Relaxed structures from a DFT study of CH3C adsorbed on Al/Sc-terminated Al3Sc(111)

They can include metastable forms and reference structures, such as a clean host or a free molecule. Learned potentials proposed many of the starting structures, and made any amorphous part.

A slab (Al48C2H3Sc16), relaxed in rev-vdW-DF2 with the first 32 atoms held:
69
Lattice="11.5808 0 0 -5.7904 10.0292 0 0 0 22.5" pbc="T T F"
Sc 0 0 6
Al 2.895 0 6
Sc 5.79 0 6
Al 8.686 0 6
Al -1.448 2.507 6
Al 1.448 2.507 6
Al 4.343 2.507 6
Al 7.238 2.507 6
Sc -2.895 5.015 6
Al 0 5.015 6
Sc 2.895 5.015 6
Al 5.79 5.015 6
Al -4.343 7.522 6
Al -1.448 7.522 6
Al 1.448 7.522 6
Al 4.343 7.522 6
Al 1.448 0.836 8.364
Al 4.343 0.836 8.364
Al 7.238 0.836 8.364
Al 10.133 0.836 8.364
Sc 0 3.343 8.364
Al 2.895 3.343 8.364
Sc 5.79 3.343 8.364
Al 8.686 3.343 8.364
Al -1.448 5.85 8.364
Al 1.448 5.85 8.364
Al 4.343 5.85 8.364
Al 7.238 5.85 8.364
Sc -2.895 8.358 8.364
Al 0 8.358 8.364
Sc 2.895 8.358 8.364
Al 5.79 8.358 8.364
Sc 8.692 1.68 10.722
Sc -0.011 6.703 10.748
Sc 5.775 6.684 10.703
Al -1.484 9.179 10.746
Al 0.006 1.704 10.774
Sc 2.9 1.661 10.751
Al 5.795 1.694 10.766
Al -1.424 4.178 10.77
Al 1.413 4.164 10.778
Al 4.36 4.172 10.752
Al 7.197 4.157 10.774
Al -2.912 6.725 10.77
Al 2.892 6.712 10.755
Al -4.328 9.169 10.767
Al 1.459 9.197 10.76
Al 4.297 9.175 10.779
Sc 2.897 5.019 13.057
Sc 8.673 5.004 13.055
Al 1.55 7.528 13.144
Sc -0.074 9.993 13.132
Sc 5.773 10.027 13.06
Al 4.392 2.597 13.154
Al 5.791 5 13.243
Al 7.222 7.518 13.228
Al 2.893 10.006 13.248
Al 2.819 0.003 13.263
Al -1.439 2.523 13.274
Al 1.425 2.507 13.276
Al 7.223 2.523 13.26
Al -0.022 4.993 13.263
Al -1.485 7.456 13.277
Al 4.332 7.53 13.254
C -1.526 9.156 14.422
C -1.917 8.936 15.875
H -2.875 8.4 16.013
H -1.146 8.353 16.408
H -2.01 9.899 16.407

A slab (Al48C2H3Sc16), relaxed in rev-vdW-DF2 with the first 32 atoms held:
69
Lattice="11.5808 0 0 -5.7904 10.0292 0 0 0 22.5" pbc="T T F"
Sc 0 0 6
Al 2.895 0 6
Sc 5.79 0 6
Al 8.686 0 6
Al -1.448 2.507 6
Al 1.448 2.507 6
Al 4.343 2.507 6
Al 7.238 2.507 6
Sc -2.895 5.015 6
Al 0 5.015 6
Sc 2.895 5.015 6
Al 5.79 5.015 6
Al -4.343 7.522 6
Al -1.448 7.522 6
Al 1.448 7.522 6
Al 4.343 7.522 6
Al 1.448 0.836 8.364
Al 4.343 0.836 8.364
Al 7.238 0.836 8.364
Al 10.133 0.836 8.364
Sc 0 3.343 8.364
Al 2.895 3.343 8.364
Sc 5.79 3.343 8.364
Al 8.686 3.343 8.364
Al -1.448 5.85 8.364
Al 1.448 5.85 8.364
Al 4.343 5.85 8.364
Al 7.238 5.85 8.364
Sc -2.895 8.358 8.364
Al 0 8.358 8.364
Sc 2.895 8.358 8.364
Al 5.79 8.358 8.364
Sc 8.671 1.667 10.704
Al 1.424 4.167 10.746
Al 2.892 6.709 10.747
Sc 5.776 6.683 10.704
Al 1.458 9.187 10.744
Al -0.013 1.7 10.764
Sc 2.883 1.671 10.764
Al 5.787 1.719 10.769
Al -1.424 4.178 10.804
Al 4.373 4.165 10.758
Al 7.219 4.173 10.78
Al -2.889 6.723 10.807
Sc 0.001 6.69 10.762
Al -4.333 9.182 10.752
Al -1.482 9.185 10.75
Al 4.296 9.172 10.761
Sc 5.786 0.009 13.033
Sc 11.571 0.002 13.043
Sc 2.896 5.016 13.036
Al 1.403 2.541 13.246
Al 10.124 2.456 13.163
Sc -2.888 5.028 13.155
Al 5.76 4.981 13.244
Al 1.489 7.56 13.164
Al 7.178 7.563 13.154
Al -2.892 9.972 13.247
Al 4.363 2.53 13.265
Al 7.205 2.504 13.26
Al 4.317 7.533 13.257
Al 2.877 10.006 13.263
Al 0.064 5.013 13.415
Al -1.411 7.587 13.424
C -1.35 5.904 14.446
H 8.426 4.884 15.3
C -2.184 5.428 15.596
H -1.671 4.686 16.229
H -2.55 6.248 16.235

A slab (Al48C2H3Sc16), relaxed in rev-vdW-DF2 with the first 32 atoms held:
69
Lattice="11.5808 0 0 -5.7904 10.0292 0 0 0 22.5" pbc="T T F"
Sc 0 0 6
Al 2.895 0 6
Sc 5.79 0 6
Al 8.686 0 6
Al -1.448 2.507 6
Al 1.448 2.507 6
Al 4.343 2.507 6
Al 7.238 2.507 6
Sc -2.895 5.015 6
Al 0 5.015 6
Sc 2.895 5.015 6
Al 5.79 5.015 6
Al -4.343 7.522 6
Al -1.448 7.522 6
Al 1.448 7.522 6
Al 4.343 7.522 6
Al 1.448 0.836 8.364
Al 4.343 0.836 8.364
Al 7.238 0.836 8.364
Al 10.133 0.836 8.364
Sc 0 3.343 8.364
Al 2.895 3.343 8.364
Sc 5.79 3.343 8.364
Al 8.686 3.343 8.364
Al -1.448 5.85 8.364
Al 1.448 5.85 8.364
Al 4.343 5.85 8.364
Al 7.238 5.85 8.364
Sc -2.895 8.358 8.364
Al 0 8.358 8.364
Sc 2.895 8.358 8.364
Al 5.79 8.358 8.364
Sc 2.897 1.679 10.745
Al 5.784 1.692 10.744
Sc 8.673 1.679 10.748
Al 4.359 4.17 10.745
Al 7.217 4.174 10.744
Sc -0.004 6.688 10.718
Sc 5.785 6.681 10.745
Al -0.005 1.702 10.771
Al -1.418 4.168 10.752
Al 1.411 4.167 10.759
Al -2.896 6.725 10.757
Al 2.887 6.724 10.759
Al -4.322 9.181 10.77
Al -1.481 9.175 10.757
Al 1.471 9.173 10.752
Al 4.314 9.183 10.771
Sc -2.874 5.026 13.04
Sc 2.889 5.018 13.049
Sc 0 10.005 13.04
Sc 11.578 0.001 13.062
Al 4.27 2.459 13.15
Al 7.282 2.481 13.149
Al 5.795 5.102 13.149
Al 0.001 5.002 13.236
Al -1.457 7.527 13.23
Al 1.459 7.527 13.236
Al -1.409 2.537 13.262
Al 1.405 2.526 13.275
Al -4.302 7.548 13.278
Al 4.305 7.549 13.275
Al -2.897 9.981 13.278
Al 2.888 9.981 13.262
C 5.758 3.362 14.205
C 5.763 3.36 15.739
H 5.765 2.337 16.15
H 6.649 3.872 16.149
H 4.878 3.869 16.154

A slab (Al48C2H3Sc16), relaxed in rev-vdW-DF2 with the first 32 atoms held:
69
Lattice="11.5808 0 0 -5.7904 10.0292 0 0 0 22.5" pbc="T T F"
Sc 0 0 6
Al 2.895 0 6
Sc 5.79 0 6
Al 8.686 0 6
Al -1.448 2.507 6
Al 1.448 2.507 6
Al 4.343 2.507 6
Al 7.238 2.507 6
Sc -2.895 5.015 6
Al 0 5.015 6
Sc 2.895 5.015 6
Al 5.79 5.015 6
Al -4.343 7.522 6
Al -1.448 7.522 6
Al 1.448 7.522 6
Al 4.343 7.522 6
Al 1.448 0.836 8.364
Al 4.343 0.836 8.364
Al 7.238 0.836 8.364
Al 10.133 0.836 8.364
Sc 0 3.343 8.364
Al 2.895 3.343 8.364
Sc 5.79 3.343 8.364
Al 8.686 3.343 8.364
Al -1.448 5.85 8.364
Al 1.448 5.85 8.364
Al 4.343 5.85 8.364
Al 7.238 5.85 8.364
Sc -2.895 8.358 8.364
Al 0 8.358 8.364
Sc 2.895 8.358 8.364
Al 5.79 8.358 8.364
Sc 8.693 1.681 10.722
Sc -0.011 6.703 10.748
Sc 5.776 6.684 10.703
Al -1.485 9.179 10.747
Al 0.006 1.704 10.774
Sc 2.9 1.661 10.751
Al 5.796 1.694 10.767
Al -1.424 4.178 10.771
Al 1.413 4.164 10.778
Al 4.36 4.172 10.752
Al 7.197 4.157 10.774
Al -2.912 6.725 10.77
Al 2.892 6.713 10.755
Al -4.329 9.169 10.767
Al 1.458 9.198 10.76
Al 4.297 9.175 10.779
Sc 2.897 5.019 13.057
Sc 8.673 5.005 13.055
Al 1.549 7.528 13.144
Sc -0.075 9.993 13.132
Sc 5.773 10.027 13.06
Al 4.392 2.597 13.154
Al 5.79 5 13.244
Al 7.222 7.519 13.228
Al 2.892 10.007 13.248
Al 2.818 0.003 13.261
Al -1.44 2.523 13.274
Al 1.425 2.507 13.276
Al 7.223 2.523 13.26
Al -0.022 4.993 13.263
Al -1.484 7.456 13.277
Al 4.332 7.53 13.255
C -1.527 9.156 14.421
C -1.922 8.934 15.873
H -2.87 8.379 16.009
H -1.141 8.37 16.411
H -2.037 9.897 16.4

A slab (Al48C2H3Sc16), relaxed in rev-vdW-DF2 with the first 32 atoms held:
69
Lattice="11.5808 0 0 -5.7904 10.0292 0 0 0 22.5" pbc="T T F"
Sc 0 0 6
Al 2.895 0 6
Sc 5.79 0 6
Al 8.686 0 6
Al -1.448 2.507 6
Al 1.448 2.507 6
Al 4.343 2.507 6
Al 7.238 2.507 6
Sc -2.895 5.015 6
Al 0 5.015 6
Sc 2.895 5.015 6
Al 5.79 5.015 6
Al -4.343 7.522 6
Al -1.448 7.522 6
Al 1.448 7.522 6
Al 4.343 7.522 6
Al 1.448 0.836 8.364
Al 4.343 0.836 8.364
Al 7.238 0.836 8.364
Al 10.133 0.836 8.364
Sc 0 3.343 8.364
Al 2.895 3.343 8.364
Sc 5.79 3.343 8.364
Al 8.686 3.343 8.364
Al -1.448 5.85 8.364
Al 1.448 5.85 8.364
Al 4.343 5.85 8.364
Al 7.238 5.85 8.364
Sc -2.895 8.358 8.364
Al 0 8.358 8.364
Sc 2.895 8.358 8.364
Al 5.79 8.358 8.364
Sc 2.891 1.671 10.734
Sc 8.679 1.685 10.699
Al -1.434 4.169 10.747
Al 4.351 4.173 10.746
Al 7.215 4.17 10.749
Sc 5.774 6.691 10.747
Al -0.002 1.721 10.774
Al 5.782 1.722 10.778
Al 1.426 4.169 10.754
Al -2.9 6.723 10.771
Sc 0.008 6.693 10.751
Al 2.89 6.72 10.76
Al -4.33 9.176 10.769
Al -1.472 9.176 10.773
Al 1.478 9.192 10.768
Al 4.299 9.187 10.773
Sc 8.683 5.005 13.047
Sc 0.007 0.017 13.051
Sc 5.783 0.015 13.055
Al -0.061 4.913 13.131
Al 5.84 4.91 13.124
Sc 2.89 5.026 13.124
Al 8.683 0.036 13.219
Al -1.436 2.51 13.243
Al 1.421 2.499 13.279
Al 4.369 2.505 13.271
Al 7.227 2.509 13.251
Al -1.463 7.537 13.275
Al -4.33 7.551 13.265
Al 1.398 7.602 13.334
Al -2.901 10.012 13.284
Al 4.395 7.605 13.351
C 2.891 6.814 14.344
H 2.891 4.795 15.288
C 2.89 5.921 15.545
H 1.994 6.025 16.177
H 3.784 6.028 16.18
